Relaxed structures from a DFT study of the reaction C2H4(g) → C2H4* (addition to dangling bonds; one C atom bonds to each site) at two neighbouring rebonded atoms at a step's foot (bare Si and bare Si) on otherwise H-covered Si(001)-2×1 with rebonded SB steps

They can include metastable forms and reference structures, such as a clean host or a free molecule. Learned potentials proposed many of the starting structures, and made any amorphous part.

A slab (H90Si204), relaxed in r2SCAN+rVV10 with the first 128 atoms held:
294
Lattice="15.3748 0 0 0 30.7495 0 0 0 25" pbc="T T F"
H 1.922 0.789 6
H 5.766 0.789 6
H 9.609 0.789 6
H 13.453 0.789 6
H 1.922 3.055 6
H 5.766 3.055 6
H 9.609 3.055 6
H 13.453 3.055 6
H 1.922 4.633 6
H 5.766 4.633 6
H 9.609 4.633 6
H 13.453 4.633 6
H 1.922 6.899 6
H 5.766 6.899 6
H 9.609 6.899 6
H 13.453 6.899 6
H 1.922 8.476 6
H 5.766 8.476 6
H 9.609 8.476 6
H 13.453 8.476 6
H 1.922 10.742 6
H 5.766 10.742 6
H 9.609 10.742 6
H 13.453 10.742 6
H 1.922 12.32 6
H 5.766 12.32 6
H 9.609 12.32 6
H 13.453 12.32 6
H 1.922 14.586 6
H 5.766 14.586 6
H 9.609 14.586 6
H 13.453 14.586 6
H 1.922 16.164 6
H 5.766 16.164 6
H 9.609 16.164 6
H 13.453 16.164 6
H 1.922 18.43 6
H 5.766 18.43 6
H 9.609 18.43 6
H 13.453 18.43 6
H 1.922 20.007 6
H 5.766 20.007 6
H 9.609 20.007 6
H 13.453 20.007 6
H 1.922 22.273 6
H 5.766 22.273 6
H 9.609 22.273 6
H 13.453 22.273 6
H 1.922 23.851 6
H 5.766 23.851 6
H 9.609 23.851 6
H 13.453 23.851 6
H 1.922 26.117 6
H 5.766 26.117 6
H 9.609 26.117 6
H 13.453 26.117 6
H 1.922 27.695 6
H 5.766 27.695 6
H 9.609 27.695 6
H 13.453 27.695 6
H 1.922 29.961 6
H 5.766 29.961 6
H 9.609 29.961 6
H 13.453 29.961 6
Si 1.922 1.922 6.968
Si 5.766 1.922 6.968
Si 9.609 1.922 6.968
Si 13.453 1.922 6.968
Si 1.922 5.766 6.968
Si 5.766 5.766 6.968
Si 9.609 5.766 6.968
Si 13.453 5.766 6.968
Si 1.922 9.609 6.968
Si 5.766 9.609 6.968
Si 9.609 9.609 6.968
Si 13.453 9.609 6.968
Si 1.922 13.453 6.968
Si 5.766 13.453 6.968
Si 9.609 13.453 6.968
Si 13.453 13.453 6.968
Si 1.922 17.297 6.968
Si 5.766 17.297 6.968
Si 9.609 17.297 6.968
Si 13.453 17.297 6.968
Si 1.922 21.14 6.968
Si 5.766 21.14 6.968
Si 9.609 21.14 6.968
Si 13.453 21.14 6.968
Si 1.922 24.984 6.968
Si 5.766 24.984 6.968
Si 9.609 24.984 6.968
Si 13.453 24.984 6.968
Si 1.922 28.828 6.968
Si 5.766 28.828 6.968
Si 9.609 28.828 6.968
Si 13.453 28.828 6.968
Si 0 1.922 8.327
Si 3.844 1.922 8.327
Si 7.687 1.922 8.327
Si 11.531 1.922 8.327
Si 0 5.766 8.327
Si 3.844 5.766 8.327
Si 7.687 5.766 8.327
Si 11.531 5.766 8.327
Si 0 9.609 8.327
Si 3.844 9.609 8.327
Si 7.687 9.609 8.327
Si 11.531 9.609 8.327
Si 0 13.453 8.327
Si 3.844 13.453 8.327
Si 7.687 13.453 8.327
Si 11.531 13.453 8.327
Si 0 17.297 8.327
Si 3.844 17.297 8.327
Si 7.687 17.297 8.327
Si 11.531 17.297 8.327
Si 0 21.14 8.327
Si 3.844 21.14 8.327
Si 7.687 21.14 8.327
Si 11.531 21.14 8.327
Si 0 24.984 8.327
Si 3.844 24.984 8.327
Si 7.687 24.984 8.327
Si 11.531 24.984 8.327
Si 0 28.828 8.327
Si 3.844 28.828 8.327
Si 7.687 28.828 8.327
Si 11.531 28.828 8.327
Si 0 3.844 9.63
Si 3.843 3.844 9.63
Si 7.687 3.843 9.63
Si 11.531 3.843 9.63
Si 3.862 11.527 9.614
Si 7.671 11.525 9.621
Si 11.548 11.524 9.621
Si 15.356 11.527 9.614
Si 3.863 26.911 9.616
Si 7.668 26.911 9.616
Si 11.551 26.911 9.616
Si 15.355 26.911 9.616
Si 3.868 15.381 9.668
Si 7.661 15.381 9.668
Si 11.557 15.381 9.668
Si 15.351 15.381 9.668
Si 3.876 19.218 9.711
Si 7.654 19.219 9.71
Si 11.564 19.219 9.71
Si 15.342 19.218 9.711
Si 3.868 23.057 9.669
Si 7.662 23.057 9.669
Si 11.556 23.057 9.669
Si 15.35 23.057 9.669
Si -0.001 7.717 9.793
Si 3.844 7.717 9.793
Si 7.685 7.717 9.794
Si 11.534 7.717 9.794
Si 3.846 30.719 9.794
Si 7.685 30.719 9.794
Si 11.533 30.719 9.794
Si 15.373 30.719 9.794
Si 1.922 3.843 10.944
Si 5.765 3.843 10.944
Si 9.609 3.841 10.944
Si 13.453 3.843 10.944
Si 1.922 11.497 10.867
Si 9.61 11.491 10.887
Si 1.922 26.94 10.869
Si 9.609 26.94 10.869
Si 5.767 11.58 10.957
Si 13.452 11.579 10.958
Si 1.922 15.381 10.953
Si 9.609 15.386 10.95
Si 1.922 19.218 11.006
Si 9.609 19.22 11.005
Si 1.922 23.056 10.953
Si 9.609 23.057 10.952
Si 5.766 26.857 10.958
Si 13.453 26.857 10.958
Si 5.764 15.43 11.072
Si 13.455 15.43 11.072
Si 5.765 23.009 11.073
Si 13.453 23.009 11.073
Si 1.922 7.757 11.234
Si 5.765 7.774 11.242
Si 9.609 7.752 11.233
Si 13.454 7.774 11.242
Si 5.765 19.219 11.174
Si 13.453 19.219 11.174
Si 1.922 30.679 11.234
Si 5.765 30.659 11.245
Si 9.609 30.679 11.234
Si 13.453 30.659 11.245
Si 1.922 13.393 12.16
Si 9.609 13.401 12.16
Si 1.922 25.043 12.161
Si 9.609 25.044 12.161
Si 5.759 13.472 12.336
Si 13.46 13.472 12.336
Si 1.922 17.269 12.304
Si 9.609 17.271 12.304
Si 1.922 21.168 12.304
Si 9.609 21.169 12.304
Si 5.766 24.967 12.338
Si 13.453 24.967 12.338
Si 1.922 2.009 12.428
Si 5.765 2.003 12.426
Si 9.609 2.009 12.429
Si 13.453 2.003 12.426
Si 1.922 5.677 12.428
Si 5.765 5.683 12.426
Si 9.609 5.674 12.428
Si 13.453 5.683 12.426
Si 1.922 9.849 12.522
Si 9.61 9.825 12.544
Si 1.922 28.588 12.525
Si 9.609 28.588 12.525
Si 5.76 9.871 12.554
Si 13.458 9.871 12.554
Si 5.765 17.273 12.556
Si 13.454 17.273 12.556
Si 5.765 21.165 12.556
Si 13.453 21.165 12.556
Si 5.765 28.557 12.559
Si 13.453 28.557 12.559
Si -0.001 2.638 13.641
Si 3.845 2.638 13.641
Si 7.686 2.637 13.641
Si 11.533 2.637 13.641
Si -0.001 5.049 13.642
Si 3.845 5.049 13.642
Si 7.686 5.048 13.642
Si 11.533 5.048 13.642
Si 0.065 13.132 13.568
Si 3.779 13.132 13.568
Si 7.747 13.152 13.559
Si 11.472 13.151 13.559
Si 0.062 25.303 13.567
Si 3.781 25.303 13.567
Si 7.75 25.304 13.567
Si 11.469 25.304 13.567
Si 0.025 10.632 13.735
Si 3.818 10.632 13.734
Si 7.703 10.652 13.695
Si 11.515 10.651 13.696
Si 0.024 27.802 13.736
Si 3.82 27.802 13.736
Si 7.711 27.802 13.736
Si 11.507 27.802 13.736
Si 0.116 17.181 13.804
Si 3.728 17.181 13.804
Si 7.803 17.185 13.803
Si 11.416 17.185 13.803
Si 0.116 21.256 13.804
Si 3.728 21.256 13.804
Si 7.803 21.258 13.803
Si 11.416 21.258 13.803
Si 0.712 15.067 14.901
Si 3.132 15.067 14.901
Si 8.399 15.075 14.903
Si 10.82 15.074 14.903
Si 0.712 23.37 14.9
Si 3.132 23.37 14.9
Si 8.399 23.371 14.9
Si 10.82 23.371 14.9
H -0.001 2.111 15.039
H 3.844 2.112 15.039
H 7.686 2.111 15.039
H 11.532 2.111 15.039
H -0.001 5.575 15.039
H 3.845 5.575 15.039
H 7.687 5.574 15.039
H 11.532 5.574 15.039
Si 0.715 19.219 14.981
Si 3.129 19.219 14.981
Si 8.402 19.222 14.98
Si 10.817 19.222 14.98
H 0.041 10.141 15.144
H 3.803 10.141 15.144
H 0.04 28.293 15.146
H 3.804 28.293 15.146
H 7.727 28.294 15.146
H 11.492 28.294 15.146
H 0.227 15.067 16.314
H 3.616 15.067 16.314
H 7.912 15.072 16.315
H 11.307 15.072 16.315
H 0.227 23.369 16.314
H 3.616 23.369 16.314
H 7.914 23.37 16.314
H 11.304 23.37 16.314
H 0.221 19.219 16.39
H 3.622 19.219 16.39
H 7.908 19.221 16.39
H 11.31 19.221 16.39
